Relaxed crystal structures

Nb12SnSi5C6 (P-62m), relaxed in r2SCAN:
{"group": "P-62m", "cell": {"a": 5.604, "c": 12.574}, "sites": [["Sn", "1a", 0, 0, 0], ["Si", "2c", "1/3", "2/3", 0], ["Nb", "6i", 0.3453, 0, 0.1616], ["C", "6i", 0.6703, 0, 0.2551], ["Nb", "2e", 0, 0, 0.3488], ["Nb", "4h", "1/3", "2/3", 0.351], ["Si", "3g", 0.3342, 0, 0.5]]}

Nb12InSnSi4C6 (P-6), relaxed in r2SCAN:
{"group": "P-6", "cell": {"a": 5.575, "c": 12.991}, "sites": [["Sn", "1a", 0, 0, 0], ["In", "1c", "1/3", "2/3", 0], ["Si", "1e", "2/3", "1/3", 0], ["Nb", "6l", 0.3416, 0.0106, 0.1713], ["C", "6l", 0.6658, 0.9958, 0.2611], ["Nb", "2g", 0, 0, 0.3541], ["Nb", "2h", "1/3", "2/3", 0.3532], ["Nb", "2i", "2/3", "1/3", 0.355], ["Si", "3k", 0.3342, 0.0007, 0.5]]}

Nb12InPbSi4C6 (P-6), relaxed in r2SCAN:
{"group": "P-6", "cell": {"a": 5.596, "c": 12.996}, "sites": [["Pb", "1a", 0, 0, 0], ["In", "1c", "1/3", "2/3", 0], ["Si", "1e", "2/3", "1/3", 0], ["Nb", "6l", 0.3444, 0.0105, 0.1734], ["C", "6l", 0.666, 0.9952, 0.2623], ["Nb", "2g", 0, 0, 0.3545], ["Nb", "2h", "1/3", "2/3", 0.3545], ["Nb", "2i", "2/3", "1/3", 0.3559], ["Si", "3k", 0.3343, 0.0013, 0.5]]}

Nb12TlInSi4C6 (P-6), relaxed in r2SCAN:
{"group": "P-6", "cell": {"a": 5.578, "c": 13.04}, "sites": [["Tl", "1a", 0, 0, 0], ["In", "1c", "1/3", "2/3", 0], ["Si", "1e", "2/3", "1/3", 0], ["Nb", "6l", 0.3446, 0.01, 0.1732], ["C", "6l", 0.6667, 0.9964, 0.2622], ["Nb", "2g", 0, 0, 0.3541], ["Nb", "2h", "1/3", "2/3", 0.3543], ["Nb", "2i", "2/3", "1/3", 0.3565], ["Si", "3k", 0.3333, 0, 0.5]]}

Nb12InSi4C6Bi (P-6), relaxed in r2SCAN:
{"group": "P-6", "cell": {"a": 5.622, "c": 12.904}, "sites": [["Bi", "1a", 0, 0, 0], ["In", "1c", "1/3", "2/3", 0], ["Si", "1e", "2/3", "1/3", 0], ["Nb", "6l", 0.3441, 0.0119, 0.1729], ["C", "6l", 0.6644, 0.9945, 0.2617], ["Nb", "2g", 0, 0, 0.3541], ["Nb", "2h", "1/3", "2/3", 0.3541], ["Nb", "2i", "2/3", "1/3", 0.3557], ["Si", "3k", 0.3336, 0.0017, 0.5]]}

MgNb12InSi4C6 (P-6), relaxed in r2SCAN:
{"group": "P-6", "cell": {"a": 5.513, "c": 13.208}, "sites": [["Mg", "1a", 0, 0, 0], ["In", "1c", "1/3", "2/3", 0], ["Si", "1e", "2/3", "1/3", 0], ["Nb", "6l", 0.3421, 0.0083, 0.1719], ["C", "6l", 0.665, 0.998, 0.2617], ["Nb", "2g", 0, 0, 0.3532], ["Nb", "2h", "1/3", "2/3", 0.3543], ["Nb", "2i", "2/3", "1/3", 0.3574], ["Si", "3k", 0.3298, -0.0016, 0.5]]}

MgNb12PbSi4C6 (P-6), relaxed in r2SCAN:
{"group": "P-6", "cell": {"a": 5.541, "c": 13.166}, "sites": [["Pb", "1a", 0, 0, 0], ["Mg", "1c", "1/3", "2/3", 0], ["Si", "1e", "2/3", "1/3", 0], ["Nb", "6l", 0.3428, 0.0095, 0.173], ["C", "6l", 0.6677, 0.998, 0.2623], ["Nb", "2g", 0, 0, 0.3547], ["Nb", "2h", "1/3", "2/3", 0.3533], ["Nb", "2i", "2/3", "1/3", 0.3566], ["Si", "3k", 0.3335, -0.0019, 0.5]]}

Nb16InPbSi6C8 (P-6), relaxed in r2SCAN:
{"group": "P-6", "cell": {"a": 5.596, "c": 51.295}, "sites": [["Pb", "1a", 0, 0, 0], ["In", "1c", "1/3", "2/3", 0], ["Si", "1e", "2/3", "1/3", 0], ["Nb", "6l", 0.3444, 0.0104, 0.0439], ["C", "6l", 0.666, 0.9953, 0.0664], ["Nb", "2g", 0, 0, 0.0898], ["Nb", "2h", "1/3", "2/3", 0.0898], ["Nb", "2i", "2/3", "1/3", 0.0901], ["Si", "6l", 0.3342, 0.0012, 0.1266], ["Nb", "2g", 0, 0, 0.1635], ["Nb", "2h", "1/3", "2/3", 0.1635], ["Nb", "2i", "2/3", "1/3", 0.1631], ["C", "6l", 0.666, 0.9953, 0.1869], ["Nb", "6l", 0.3444, 0.0104, 0.2094], ["Pb", "2g", 0, 0, 0.2533], ["In", "2h", "1/3", "2/3", 0.2533], ["Si", "2i", "2/3", "1/3", 0.2533], ["Nb", "6l", 0.3445, 0.0105, 0.2972], ["C", "6l", 0.666, 0.9952, 0.3197], ["Nb", "2g", 0, 0, 0.343], ["Nb", "2h", "1/3", "2/3", 0.343], ["Nb", "2i", "2/3", "1/3", 0.3434], ["Si", "6l", 0.3339, 0.0007, 0.3799], ["Nb", "2g", 0, 0, 0.4166], ["Nb", "2h", "1/3", "2/3", 0.4166], ["Nb", "2i", "2/3", "1/3", 0.4166], ["C", "6l", 0.6667, 0, 0.4399], ["Nb", "6l", 0.3334, 0, 0.4633], ["Si", "1b", 0, 0, 0.5], ["Si", "1d", "1/3", "2/3", 0.5], ["Si", "1f", "2/3", "1/3", 0.5]]}

Nb16InPbSi6C8 (P-6), relaxed in PBEsol:
{"group": "P-6", "cell": {"a": 5.519, "c": 51.61}, "sites": [["Pb", "1a", 0, 0, 0], ["In", "1c", "1/3", "2/3", 0], ["Si", "1e", "2/3", "1/3", 0], ["Nb", "6l", 0.3426, 0.0089, 0.0437], ["C", "6l", 0.666, 0.9957, 0.0663], ["Nb", "2g", 0, 0, 0.0894], ["Nb", "2h", "1/3", "2/3", 0.0894], ["Nb", "2i", "2/3", "1/3", 0.0896], ["Si", "6l", 0.3344, 0.0013, 0.1266], ["Nb", "2g", 0, 0, 0.1638], ["Nb", "2h", "1/3", "2/3", 0.1638], ["Nb", "2i", "2/3", "1/3", 0.1636], ["C", "6l", 0.666, 0.9957, 0.187], ["Nb", "6l", 0.3427, 0.009, 0.2095], ["Pb", "2g", 0, 0, 0.2532], ["In", "2h", "1/3", "2/3", 0.2532], ["Si", "2i", "2/3", "1/3", 0.2532], ["Nb", "6l", 0.3426, 0.0089, 0.2969], ["C", "6l", 0.6661, 0.9959, 0.3195], ["Nb", "2g", 0, 0, 0.3426], ["Nb", "2h", "1/3", "2/3", 0.3427], ["Nb", "2i", "2/3", "1/3", 0.3429], ["Si", "6l", 0.3338, 0.0005, 0.3798], ["Nb", "2g", 0, 0, 0.4168], ["Nb", "2h", "1/3", "2/3", 0.4168], ["Nb", "2i", "2/3", "1/3", 0.4168], ["C", "6l", 0.6668, 0.0002, 0.4399], ["Nb", "6l", 0.3333, -0.0001, 0.4631], ["Si", "1b", 0, 0, 0.5], ["Si", "1d", "1/3", "2/3", 0.5], ["Si", "1f", "2/3", "1/3", 0.5]]}

Nb16InPbSi6C8 (P-6m2), relaxed in r2SCAN:
{"group": "P-6m2", "cell": {"a": 6.441, "c": 12.897}, "sites": [["Pb", "1a", 0, 0, 0], ["Si", "3j", 0.4935, 0.5065, 0], ["In", "1f", "2/3", "1/3", 0.5], ["Si", "3k", 0.1725, 0.8275, 0.5], ["Nb", "6n", 0.1707, 0.8293, 0.1607], ["Nb", "2i", "2/3", "1/3", 0.1508], ["C", "6n", 0.8331, 0.1669, 0.2501], ["C", "2h", "1/3", "2/3", 0.2507], ["Nb", "2g", 0, 0, 0.3487], ["Nb", "6n", 0.4969, 0.5031, 0.3401]]}

Nb16InPbSi6C8 (P-6m2), relaxed in r2SCAN:
{"group": "P-6m2", "cell": {"a": 3.236, "c": 51.14}, "sites": [["Pb", "1a", 0, 0, 0], ["Nb", "2h", "1/3", "2/3", 0.0474], ["C", "2i", "2/3", "1/3", 0.0697], ["Nb", "2g", 0, 0, 0.0932], ["Si", "2h", "1/3", "2/3", 0.1301], ["Nb", "2g", 0, 0, 0.1668], ["C", "2i", "2/3", "1/3", 0.1902], ["Nb", "2h", "1/3", "2/3", 0.2136], ["Si", "2g", 0, 0, 0.2503], ["Nb", "2h", "1/3", "2/3", 0.2871], ["C", "2i", "2/3", "1/3", 0.3105], ["Nb", "2g", 0, 0, 0.3339], ["Si", "2h", "1/3", "2/3", 0.3706], ["Nb", "2g", 0, 0, 0.4072], ["C", "2i", "2/3", "1/3", 0.4309], ["Nb", "2h", "1/3", "2/3", 0.4534], ["In", "1b", 0, 0, 0.5]]}

Nb16InPbSi6C8 (P-62m), relaxed in r2SCAN:
{"group": "P-62m", "cell": {"a": 5.6, "c": 51.186}, "sites": [["In", "1a", 0, 0, 0], ["Pb", "2c", "1/3", "2/3", 0], ["Nb", "6i", 0.3332, 0, 0.0471], ["C", "6i", 0.6682, 0, 0.0694], ["Nb", "2e", 0, 0, 0.0931], ["Nb", "4h", "1/3", "2/3", 0.093], ["Si", "6i", 0.3339, 0, 0.1298], ["Nb", "2e", 0, 0, 0.1665], ["Nb", "4h", "1/3", "2/3", 0.1666], ["C", "6i", 0.6667, 0, 0.1899], ["Nb", "6i", 0.3333, 0, 0.2133], ["Si", "2e", 0, 0, 0.2501], ["Si", "4h", "1/3", "2/3", 0.2501], ["Nb", "6i", 0.3333, 0, 0.2869], ["C", "6i", 0.6666, 0, 0.3103], ["Nb", "2e", 0, 0, 0.3336], ["Nb", "4h", "1/3", "2/3", 0.3336], ["Si", "6i", 0.3331, 0, 0.3704], ["Nb", "2e", 0, 0, 0.4072], ["Nb", "4h", "1/3", "2/3", 0.4071], ["C", "6i", 0.6656, 0, 0.4308], ["Nb", "6i", 0.3334, 0, 0.4532], ["Pb", "1b", 0, 0, 0.5], ["In", "2d", "1/3", "2/3", 0.5]]}
